Relaxed surfaces of TiW7 (R-3m)

Miller indices refer to the conventional cell with roughly a = 4.5 Å, c = 21.9 Å. A slab's termination, or an adsorbate's site, needn't be the most stable one. Unless it was free, the lattice is the bulk crystal's, which may come from another functional.

A (0001) slab (2 Ti and 14 W atoms), relaxed in r2SCAN+rVV10 with the first 6 atoms held:
16
Lattice="4.4658 0 0 -2.2329 3.8675 0 0 0 28.3773" pbc="T T F"
W 0 2.578 11.904
W 0 0 12.849
W 2.233 1.289 13.726
Ti 0 2.578 14.652
W 0 0 15.577
W 2.233 1.289 16.454
Ti 0 0 7.48
W 2.233 1.289 8.416
W 0 2.578 9.13
W 0 0 10.11
W 2.233 1.289 11.009
W 0 2.578 17.428
W 0 0 18.29
W 2.233 1.289 19.347
W 0 2.578 20.052
W 0 0 20.782

A (0001) slab (4 Ti and 28 W atoms), relaxed in r2SCAN+rVV10:
32
Lattice="4.4658 0 0 0 7.735 0 0 0 29.3032" pbc="T T F"
Ti 0 0.008 7.554
W 2.233 1.316 8.43
W 0 5.123 8.438
W 0 2.561 9.215
W 2.233 6.452 9.188
W 2.233 3.884 9.988
W 0 7.732 10.119
W 2.233 1.292 11.007
W 0 5.15 10.995
W 0 2.594 11.888
W 2.233 6.432 11.893
W 2.233 3.867 12.85
W 0 0.001 12.854
W 2.233 1.29 13.731
W 0 5.157 13.735
Ti 2.233 6.447 14.647
Ti 0 2.577 14.656
W 0 -0.001 15.573
W 2.233 3.867 15.568
W 2.233 1.288 16.449
W 0 5.157 16.453
W 0 2.593 17.41
W 2.233 6.43 17.415
W 2.233 3.874 18.308
W 0 7.732 18.296
W 2.233 1.293 19.184
W 0 5.14 19.315
W 0 2.573 20.115
W 2.233 6.463 20.088
W 2.233 3.901 20.865
W 0 7.708 20.874
Ti 2.233 1.281 21.749

A (11-20) slab (5 Ti and 35 W atoms), relaxed in r2SCAN+rVV10:
40
Lattice="7.7246 0 0 -2.5818 7.2914 0 0 0 23.6717" pbc="T T F"
Ti 0 0 7.293
W 2.615 0.931 7.417
W 0.015 2.768 7.423
W 2.571 3.646 7.432
W 5.127 4.523 7.423
W 2.528 6.361 7.417
W 5.184 1.813 7.462
W -0.041 5.478 7.462
W 3.862 0 9.604
W 6.428 0.908 9.593
W 1.272 1.809 9.593
W 3.847 2.735 9.598
Ti -1.291 3.646 9.614
W 1.296 4.556 9.598
W 3.871 5.483 9.593
W -1.285 6.383 9.593
Ti 0 0 11.836
W 2.59 0.918 11.836
W 5.164 1.824 11.836
W 0.013 2.74 11.836
W 2.571 3.646 11.836
W 5.13 4.552 11.836
W -0.021 5.468 11.836
W 2.552 6.373 11.836
W 3.862 0 14.067
W 6.428 0.908 14.078
W 1.272 1.809 14.079
W 3.847 2.735 14.074
Ti -1.291 3.646 14.057
W 1.296 4.556 14.074
W 3.871 5.483 14.079
W -1.285 6.383 14.078
W 5.184 1.813 16.21
W 0.015 2.768 16.248
W 2.571 3.646 16.239
W 5.127 4.523 16.248
W -0.041 5.478 16.21
W 2.615 0.931 16.254
W 2.528 6.361 16.254
Ti 0 0 16.379

A (01-18) slab (5 Ti and 35 W atoms), relaxed in r2SCAN+rVV10:
40
Lattice="4.4658 0 0 0 12.6249 0 0 0 23.6924" pbc="T T F"
Ti 0 6.294 7.331
W 2.233 1.524 7.432
W 2.233 7.93 7.442
W 2.233 11.053 7.429
W 0 12.599 7.445
W 0 3.119 7.508
W 2.233 4.655 7.451
W 0 9.459 7.456
W 0 1.544 9.616
Ti 2.233 3.129 9.637
W 0 4.72 9.631
W 2.233 6.273 9.581
W 0 7.867 9.606
W 2.233 9.444 9.604
W 0 11.017 9.589
W 2.233 12.615 9.628
W 0 3.131 11.848
W 0 6.287 11.846
W 2.233 7.848 11.826
W 0 9.443 11.844
W 2.233 11.007 11.828
Ti 0 12.599 11.846
W 2.233 1.567 11.865
W 2.233 4.726 11.867
W 0 1.556 14.103
W 2.233 3.129 14.088
W 0 4.707 14.086
W 2.233 6.301 14.111
W 0 7.854 14.061
Ti 2.233 9.444 14.056
W 0 11.03 14.076
W 2.233 12.583 14.064
W 0 3.115 16.237
W 2.233 7.919 16.242
W 0 9.455 16.184
W 0 12.6 16.248
W 2.233 1.521 16.263
W 2.233 4.644 16.25
W 2.233 11.05 16.261
Ti 0 6.28 16.361

A (01-15) slab (8 Ti and 56 W atoms), relaxed in r2SCAN+rVV10:
64
Lattice="4.4658 0 0 0 19.4495 0 0 0 26.3235" pbc="T T F"
Ti 0 19.338 7.481
W 2.233 17.768 7.875
W 0 8.016 7.973
W 2.233 6.548 8.244
W 0 16.357 8.249
W 0 5.064 8.523
W 2.233 14.776 8.527
W 2.233 3.534 8.839
W 0 13.288 8.887
W 0 2.057 9.197
W 2.233 11.762 9.216
W 2.233 0.482 9.47
W 0 10.239 9.559
W 2.233 8.717 9.806
W 0 18.429 9.93
Ti 0 7.153 10.293
Ti 2.233 16.879 10.296
W 2.233 5.603 10.623
W 0 15.321 10.647
W 0 4.085 10.985
W 2.233 13.821 11.002
W 2.233 2.542 11.304
W 0 12.263 11.327
W 0 1.019 11.707
W 2.233 10.748 11.685
W 0 9.232 12.073
W 2.233 18.958 12.08
W 2.233 7.675 12.431
W 0 17.393 12.448
W 0 6.157 12.815
W 2.233 15.876 12.832
Ti 2.233 4.59 13.153
Ti 0 14.33 13.171
W 0 3.044 13.492
W 2.233 12.763 13.508
W 2.233 1.527 13.875
W 0 11.245 13.893
W 0 19.412 14.243
W 2.233 9.688 14.251
W 0 8.172 14.638
W 2.233 17.901 14.616
W 2.233 6.657 14.997
W 0 16.378 15.019
W 0 5.099 15.322
W 2.233 14.835 15.338
W 2.233 3.599 15.677
W 0 13.317 15.7
Ti 0 2.042 16.028
Ti 2.233 11.767 16.03
W 2.233 0.491 16.393
W 0 10.203 16.518
W 2.233 8.681 16.765
W 0 18.438 16.853
W 0 7.158 17.108
W 2.233 16.863 17.127
W 2.233 5.632 17.437
W 0 15.386 17.484
W 0 4.144 17.796
W 2.233 13.856 17.801
W 2.233 2.564 18.074
W 0 12.372 18.079
W 0 1.152 18.448
W 2.233 10.904 18.35
Ti 2.233 19.032 18.843

A (10-11) slab (6 Ti and 42 W atoms), relaxed in r2SCAN+rVV10:
48
Lattice="7.7246 0 0 2.5818 8.5504 0 0 0 26.1649" pbc="T T F"
Ti 2.62 8.535 7.479
W 5.22 0.755 8.019
W 6.525 5.014 8.024
W 2.601 1.505 8.473
W 3.908 5.849 8.468
W 7.729 2.348 8.798
W 9.026 6.589 8.798
W 5.17 3.119 9.252
W 6.473 7.354 9.258
W 2.588 3.889 9.675
W 3.894 8.15 9.737
W 6.442 0.389 10.221
W 7.733 4.656 10.219
W 3.861 1.168 10.701
W 5.157 5.437 10.705
Ti 1.284 1.953 11.178
Ti 2.566 6.214 11.178
W 6.422 2.729 11.653
W 7.71 6.999 11.651
W 3.845 3.505 12.121
W 5.136 7.778 12.142
W 7.714 0.002 12.616
W 9.008 4.278 12.615
W 5.153 0.776 13.082
W 6.444 5.052 13.082
W 2.593 1.551 13.548
W 3.88 5.825 13.55
W 7.752 2.326 14.023
W 9.044 6.598 14.043
W 5.179 3.104 14.514
W 6.467 7.375 14.512
Ti 2.598 3.889 14.987
Ti 3.88 8.151 14.987
W 6.445 0.385 15.464
W 7.731 4.666 15.46
W 3.864 1.164 15.944
W 5.155 5.447 15.946
W 1.269 1.953 16.427
W 2.576 6.214 16.49
W 6.415 2.749 16.907
W 7.718 6.984 16.913
W 3.863 3.514 17.367
W 5.159 7.755 17.367
W 7.706 0.048 17.692
W 8.981 4.254 17.697
W 5.086 0.798 18.146
W 6.363 5.089 18.141
Ti 2.544 1.568 18.686

A (01-12) slab (3 Ti and 21 W atoms), relaxed in r2SCAN+rVV10 with the first 8 atoms held:
24
Lattice="4.4658 0 0 0 7.7246 0 0 0 24.771" pbc="T T F"
W 0 2.571 11.016
Ti 2.233 6.434 11.016
W 2.233 1.299 11.933
W 0 5.131 11.922
W 2.233 3.874 12.845
W 0 7.702 12.832
W 0 2.553 13.744
W 2.233 6.446 13.755
Ti 0 0.017 7.433
W 2.233 3.847 7.616
W 0 2.612 8.392
W 2.233 6.403 8.38
W 2.233 1.236 9.134
W 0 5.199 9.17
W 0 0.021 10.097
W 2.233 3.836 10.107
W 2.233 1.281 14.639
Ti 0 5.141 14.633
W 2.233 3.866 15.687
W 0 7.703 15.681
W 0 2.56 16.368
W 2.233 6.437 16.381
W 2.233 1.294 17.134
W 0 5.133 17.123

A (12-38) slab (8 Ti and 56 W atoms), relaxed in r2SCAN+rVV10:
64
Lattice="8.9226 0 0 4.4522 10.9372 0 0 0 23.7784" pbc="T T F"
Ti 8.921 10.763 7.379
W 8.862 2.611 7.527
W 4.494 2.664 7.547
W 4.451 5.39 7.548
W 4.455 8.12 7.55
W 8.891 8.072 7.547
W 4.426 10.835 7.539
W 8.907 5.339 7.571
W 2.205 0.904 8.628
W 6.688 0.897 8.644
Ti 2.224 3.644 8.615
W 6.672 6.357 8.646
W 6.671 3.62 8.663
W 11.141 6.39 8.651
W 6.704 9.116 8.685
W 11.102 9.094 8.67
W 4.424 1.817 9.931
W 4.443 4.572 9.947
W 4.434 10.044 9.94
W 8.929 1.839 9.96
W 8.907 4.555 9.954
W 4.444 7.311 9.962
Ti 8.901 7.3 9.956
W 8.909 10.041 9.958
Ti 2.222 0.004 11.234
W 6.674 0.008 11.227
W 2.23 2.747 11.239
W 6.659 2.729 11.217
W 6.677 5.471 11.248
W 11.131 5.466 11.225
W 6.651 8.194 11.237
W 11.153 8.215 11.23
W 8.892 0.887 12.539
Ti 8.9 3.63 12.545
W 4.421 6.356 12.548
W 8.923 6.377 12.542
W 8.896 9.1 12.531
W 4.463 0.905 12.562
W 4.447 3.626 12.551
W 4.443 9.106 12.553
W 2.193 1.795 13.818
W 6.698 1.817 13.848
W 2.217 4.527 13.839
W 6.665 4.53 13.821
Ti 6.673 7.271 13.823
W 11.13 7.26 13.817
W 6.667 10.016 13.824
W 11.131 9.999 13.832
W 4.45 0.014 15.116
W 4.433 2.737 15.135
W 4.471 5.477 15.108
W 8.87 5.455 15.093
W 4.433 8.181 15.127
W 8.902 8.215 15.132
W 8.917 2.73 15.15
Ti 13.35 10.927 15.163
W 6.627 0.97 16.232
W 2.225 3.736 16.24
W 6.683 6.499 16.231
W 11.119 6.451 16.229
W 6.666 9.232 16.208
W 11.123 9.182 16.231
W 2.26 1.023 16.251
Ti 6.652 3.808 16.4

A (10-10) slab (8 Ti and 56 W atoms), relaxed in r2SCAN+rVV10:
64
Lattice="4.4658 0 0 0 21.8447 0 0 0 23.7642" pbc="T T F"
Ti 0 0.137 7.365
W 0 2.885 7.545
W 0 8.334 7.538
W 0 11.035 7.539
W 0 13.703 7.539
W 0 16.441 7.541
W 0 19.163 7.52
W 0 5.611 7.56
W 2.233 4.546 8.644
Ti 2.233 7.304 8.622
W 2.233 10.035 8.648
W 2.233 15.482 8.635
W 2.233 18.207 8.636
W 2.233 20.915 8.608
W 2.233 1.81 8.656
W 2.233 12.757 8.683
W 0 0.901 9.922
Ti 0 14.535 9.95
W 0 17.284 9.928
W 0 20.041 9.912
W 0 3.633 9.955
W 0 6.361 9.957
W 0 9.071 9.965
W 0 11.8 9.961
W 2.233 2.74 11.213
W 2.233 5.472 11.245
W 2.233 8.202 11.242
W 2.233 10.906 11.243
W 2.233 13.628 11.239
W 2.233 16.361 11.215
W 2.233 19.091 11.195
Ti 2.233 21.835 11.21
W 0 1.809 12.52
W 0 12.766 12.549
W 0 15.499 12.525
W 0 18.22 12.521
W 0 20.924 12.522
W 0 4.542 12.551
Ti 0 7.292 12.554
W 0 10.035 12.569
W 2.233 0.92 13.808
W 2.233 3.648 13.809
W 2.233 6.38 13.842
W 2.233 11.842 13.836
Ti 2.233 14.592 13.814
W 2.233 17.326 13.803
W 2.233 20.055 13.799
W 2.233 9.085 13.852
W 0 2.736 15.121
W 0 5.471 15.108
W 0 10.919 15.129
W 0 13.644 15.129
W 0 16.369 15.081
W 0 19.091 15.116
Ti 0 21.823 15.143
W 0 8.212 15.156
W 2.233 1.67 16.204
W 2.233 4.397 16.219
W 2.233 9.964 16.244
W 2.233 12.685 16.223
W 2.233 15.423 16.225
W 2.233 18.091 16.225
W 2.233 20.793 16.227
Ti 2.233 7.144 16.399

A (1 0 -1 16) slab (8 Ti and 56 W atoms), relaxed in r2SCAN+rVV10:
64
Lattice="4.4658 0 0 0 21.8743 0 0 0 23.7864" pbc="T T F"
Ti 0 7.166 7.406
W 0 1.686 7.532
W 0 4.413 7.539
W 0 18.093 7.541
W 0 20.838 7.545
W 0 9.948 7.552
W 0 12.696 7.606
W 0 15.426 7.563
W 2.233 2.694 8.63
W 2.233 5.466 8.647
W 2.233 19.109 8.632
W 2.233 21.836 8.645
W 2.233 8.225 8.652
Ti 2.233 10.951 8.65
W 2.233 13.698 8.677
W 2.233 16.389 8.718
W 0 0.92 9.93
W 0 3.659 9.938
W 0 6.395 9.936
W 0 9.132 9.929
W 0 11.859 9.984
Ti 0 14.605 9.994
W 0 17.343 9.972
W 0 20.047 9.979
W 2.233 1.823 11.227
W 2.233 4.566 11.194
W 2.233 7.307 11.217
W 2.233 20.971 11.203
W 2.233 10.035 11.261
W 2.233 12.768 11.259
W 2.233 15.499 11.276
Ti 2.233 18.239 11.251
W 0 2.728 12.511
W 0 5.459 12.528
W 0 8.192 12.526
Ti 0 21.862 12.536
W 0 10.921 12.57
W 0 13.661 12.592
W 0 16.404 12.56
W 0 19.131 12.584
W 2.233 0.885 13.814
Ti 2.233 3.622 13.793
W 2.233 6.369 13.802
W 2.233 14.568 13.848
W 2.233 20.055 13.807
W 2.233 9.095 13.857
W 2.233 11.832 13.85
W 2.233 17.307 13.856
W 0 1.838 15.068
W 0 4.529 15.109
Ti 0 7.277 15.136
W 0 10.003 15.134
W 0 12.762 15.14
W 0 18.265 15.141
W 0 15.533 15.157
W 0 20.993 15.154
W 2.233 0.135 16.245
W 2.233 2.802 16.224
W 2.233 5.532 16.18
W 2.233 8.279 16.235
W 2.233 13.815 16.247
W 2.233 19.264 16.241
W 2.233 16.541 16.254
Ti 2.233 11.061 16.38

A (11-23) slab (5 Ti and 35 W atoms), relaxed in r2SCAN+rVV10 with the first 16 atoms held:
40
Lattice="7.7246 0 0 1.2909 7.6266 0 0 0 25.1369" pbc="T T F"
W 6.421 5.451 10.563
Ti 6.434 0.219 10.834
W 7.737 2.613 11.106
W 1.269 5.015 11.362
W 2.59 7.407 11.64
W 2.571 2.18 11.902
W 3.844 4.579 12.163
W 5.165 6.971 12.441
W 5.131 1.747 12.697
Ti 6.434 4.141 12.969
W 7.737 6.536 13.24
W 7.702 1.311 13.497
W 1.299 3.703 13.774
W 2.571 6.102 14.036
W 2.553 0.875 14.298
W 3.874 3.267 14.575
W 3.89 7.134 7.591
W 3.862 1.881 7.821
W 5.088 4.318 8.021
W 6.419 6.679 8.277
W 6.374 1.443 8.487
Ti 7.725 3.88 8.595
W 1.299 6.345 8.933
W 1.249 1.102 9.249
W 2.582 3.49 9.486
W 3.835 5.884 9.772
W 3.85 0.668 10.047
W 5.173 3.063 10.311
W 5.136 5.658 14.825
Ti 5.145 0.427 15.069
W 6.461 2.82 15.387
W 7.733 5.224 15.639
W 1.306 7.616 15.944
W 1.313 2.413 16.164
W 2.574 4.819 16.391
W 3.905 7.213 16.614
W 3.868 1.986 16.888
Ti 5.159 4.401 17.23
W 6.436 6.861 17.303
W 6.352 1.521 17.536

A (02-21) slab (12 Ti and 84 W atoms), relaxed in r2SCAN+rVV10:
96
Lattice="4.4658 0 0 0 29.2402 0 0 0 26.2974" pbc="T T F"
W 0 10.989 7.638
W 0 13.652 7.817
W 2.233 28.272 7.892
W 2.233 1.718 8.044
W 0 16.364 8.042
W 2.233 4.436 8.24
Ti 2.233 7.224 8.28
W 0 19.062 8.264
Ti 0 21.828 8.337
W 2.233 9.964 8.661
W 0 24.564 8.747
W 2.233 12.625 8.862
W 0 27.255 8.914
W 0 0.704 9.052
W 2.233 15.33 9.051
W 0 3.396 9.273
W 2.233 18.01 9.3
W 0 6.072 9.466
W 2.233 20.704 9.496
W 0 8.768 9.713
W 2.233 23.399 9.785
W 2.233 26.143 9.89
W 0 11.556 10.056
Ti 0 14.272 10.29
Ti 2.233 28.9 10.299
W 2.233 2.377 10.497
W 0 16.988 10.509
W 2.233 5.112 10.693
W 0 19.722 10.724
W 2.233 7.818 10.918
W 0 22.421 10.956
W 2.233 10.537 11.23
W 0 25.136 11.215
W 2.233 13.24 11.498
W 0 27.841 11.478
W 0 1.34 11.703
W 2.233 15.956 11.722
W 0 4.059 11.918
W 2.233 18.674 11.941
Ti 0 6.788 12.148
Ti 2.233 21.408 12.174
W 0 9.526 12.398
W 2.233 24.155 12.397
W 0 12.263 12.718
W 2.233 26.864 12.668
W 2.233 0.35 12.915
W 0 14.977 12.935
W 2.233 3.061 13.139
W 0 17.676 13.159
W 2.233 5.759 13.363
W 0 20.386 13.382
W 2.233 8.473 13.579
W 0 23.113 13.63
W 2.233 11.21 13.9
W 0 25.821 13.9
Ti 2.233 13.948 14.15
Ti 0 28.569 14.123
W 0 2.063 14.357
W 2.233 16.678 14.38
W 0 4.781 14.575
W 2.233 19.397 14.595
W 0 7.497 14.8
W 2.233 22.136 14.82
W 0 10.2 15.068
W 2.233 24.841 15.082
W 2.233 27.556 15.342
W 0 12.919 15.38
W 2.233 1.014 15.574
W 0 15.624 15.604
W 2.233 3.748 15.789
W 0 18.359 15.8
Ti 2.233 6.465 16.007
Ti 0 21.077 15.999
W 2.233 9.18 16.241
W 0 23.834 16.408
W 0 26.578 16.513
W 2.233 11.968 16.585
W 0 0.032 16.801
W 2.233 14.665 16.831
W 0 2.726 16.997
W 2.233 17.341 17.025
W 0 5.407 17.246
W 2.233 20.032 17.245
W 0 8.112 17.435
W 2.233 22.722 17.383
W 0 10.773 17.637
W 2.233 25.413 17.55
W 2.233 1.674 18.033
Ti 0 13.512 18.018
Ti 2.233 28.148 17.961
W 0 16.301 18.058
W 2.233 4.372 18.255
W 0 19.018 18.253
W 0 21.705 18.405
W 2.233 7.084 18.481
W 2.233 9.748 18.659

A (11-26) slab (6 Ti and 42 W atoms), relaxed in r2SCAN+rVV10:
48
Lattice="7.735 0 0 2.5783 8.542 0 0 0 26.1416" pbc="T T F"
W 7.735 4.656 7.602
W 3.962 1.114 8.026
W 5.293 5.376 8.033
Ti 2.608 6.221 8.276
W 1.355 1.916 8.437
W 6.475 2.684 8.776
W 7.715 6.991 8.804
W 3.887 3.482 9.276
W 5.16 7.738 9.263
W 7.724 0.029 9.688
W 9.015 4.254 9.717
W 5.149 0.767 10.204
Ti 6.427 5.041 10.248
W 2.557 1.542 10.684
W 3.832 5.83 10.678
W 7.716 2.327 11.18
W 9.024 6.593 11.162
W 5.147 3.075 11.642
W 6.439 7.39 11.655
Ti 2.575 3.875 12.128
W 3.862 8.144 12.111
W 6.453 0.363 12.596
W 7.732 4.665 12.608
W 3.877 1.162 13.077
W 5.147 5.416 13.065
W 1.292 1.912 13.534
W 2.571 6.214 13.545
Ti 6.45 2.702 14.014
W 7.741 6.975 14.031
W 3.877 3.502 14.5
W 5.164 7.729 14.487
W 1.308 4.25 14.962
W 2.579 8.526 14.98
W 5.193 0.747 15.464
W 6.467 5.036 15.458
Ti 2.597 1.536 15.894
W 3.875 5.81 15.937
W 7.744 2.324 16.424
W 9.035 6.548 16.453
W 5.138 3.095 16.866
W 6.443 7.381 16.879
W 3.887 8.128 17.338
W 2.549 3.894 17.365
W 7.669 4.662 17.704
Ti 6.417 0.357 17.866
W 3.731 1.202 18.109
W 5.062 5.463 18.116
W 1.289 1.921 18.539

A (10-17) slab (10 Ti and 70 W atoms), relaxed in r2SCAN+rVV10:
80
Lattice="8.9317 0 0 -2.2329 11.5956 0 0 0 26.8833" pbc="T T F"
W 0 6.953 7.608
W 2.212 11.275 7.866
W 6.72 11.289 7.863
W 2.237 4.793 8.181
W 6.686 4.8 8.179
W 0 9.499 8.314
W 4.469 9.659 8.351
Ti 0.007 2.513 8.527
Ti 4.461 2.533 8.525
W 2.205 7.274 8.88
W 6.726 7.276 8.881
W 2.235 0.401 9.19
W 6.697 0.44 9.196
W -0.002 5.158 9.481
W 4.464 5.167 9.455
W 2.234 9.84 9.843
W 6.699 9.843 9.839
W 2.234 3.012 10.067
W 6.698 3.026 10.061
W 4.465 7.72 10.408
W 0 7.721 10.468
W 0.003 0.872 10.688
W 4.464 0.87 10.686
Ti 2.237 5.578 11.027
Ti 6.691 5.578 11.03
W 0 10.325 11.31
W 4.467 10.342 11.309
W 0.001 3.43 11.62
W 4.463 3.442 11.594
W 2.241 8.152 11.94
W 6.691 8.154 11.94
W 2.237 1.294 12.233
W 6.695 1.297 12.226
W 4.466 5.996 12.54
W -0.001 5.986 12.552
W 2.233 10.728 12.848
W 6.699 10.728 12.846
W 2.236 3.847 13.146
W 6.696 3.845 13.15
Ti 4.465 8.58 13.419
Ti 0.001 8.591 13.465
W 0.003 1.731 13.734
W 4.463 1.729 13.738
W 2.232 6.443 14.035
W 6.699 6.444 14.037
W 0 11.176 14.344
W 4.467 11.185 14.331
W 0.003 4.279 14.658
W 4.462 4.282 14.65
W 2.225 9.02 14.944
W 6.707 9.018 14.943
W 2.235 2.134 15.289
W 6.697 2.146 15.263
W -0.001 6.829 15.574
W 4.466 6.846 15.574
Ti -2.226 11.594 15.854
Ti 2.228 11.594 15.856
W 2.235 4.706 16.198
W 6.696 4.704 16.196
W 4.466 9.451 16.415
W 0 9.451 16.476
W 0.001 2.55 16.822
W 4.464 2.564 16.816
W 2.232 7.332 17.04
W 6.698 7.329 17.044
W 2.235 0.409 17.429
W 6.7 0.418 17.403
W 0.001 5.136 17.687
W 4.463 5.175 17.693
W 2.261 9.897 18.003
W 6.671 9.895 18.003
Ti 2.238 3.042 18.359
Ti 6.691 3.063 18.356
W -0.003 7.513 18.532
W 4.466 7.672 18.569
W 0.013 0.775 18.704
W 4.462 0.783 18.702
W 2.253 5.896 19.017
W 6.678 5.882 19.02
W 4.466 10.219 19.275

A (1 0 -1 10) slab (6 Ti and 42 W atoms), relaxed in r2SCAN+rVV10:
48
Lattice="4.4658 0 0 0 14.806 0 0 0 26.1205" pbc="T T F"
W 0 8.128 7.583
W 0 10.693 7.977
W 2.233 3.074 8.053
Ti 2.233 5.966 8.256
W 0 13.411 8.432
W 0 1.343 8.795
W 2.233 8.758 8.783
W 0 3.977 9.248
W 2.233 11.439 9.259
W 0 6.727 9.689
W 2.233 14.137 9.656
W 2.233 1.98 10.236
Ti 0 9.458 10.226
W 2.233 4.707 10.656
W 0 12.154 10.674
W 2.233 7.403 11.14
W 0 14.793 11.184
W 0 2.698 11.612
W 2.233 10.087 11.674
W 0 5.384 12.11
Ti 2.233 12.775 12.102
W 2.233 0.655 12.587
W 0 8.057 12.6
W 2.233 3.347 13.054
W 0 10.764 13.066
W 2.233 6.054 13.52
W 0 13.455 13.534
Ti 0 1.336 14.019
W 2.233 8.727 14.011
W 0 4.024 14.447
W 2.233 11.413 14.509
W 2.233 14.124 14.937
W 0 6.708 14.981
W 2.233 1.956 15.446
W 0 9.404 15.465
Ti 2.233 4.652 15.894
W 0 12.13 15.885
W 2.233 7.384 16.432
W 0 14.78 16.465
W 0 2.672 16.861
W 2.233 10.133 16.872
W 0 5.353 17.337
W 2.233 12.768 17.326
W 2.233 0.7 17.689
Ti 0 8.145 17.864
W 2.233 3.418 18.143
W 0 11.036 18.067
W 2.233 5.982 18.538
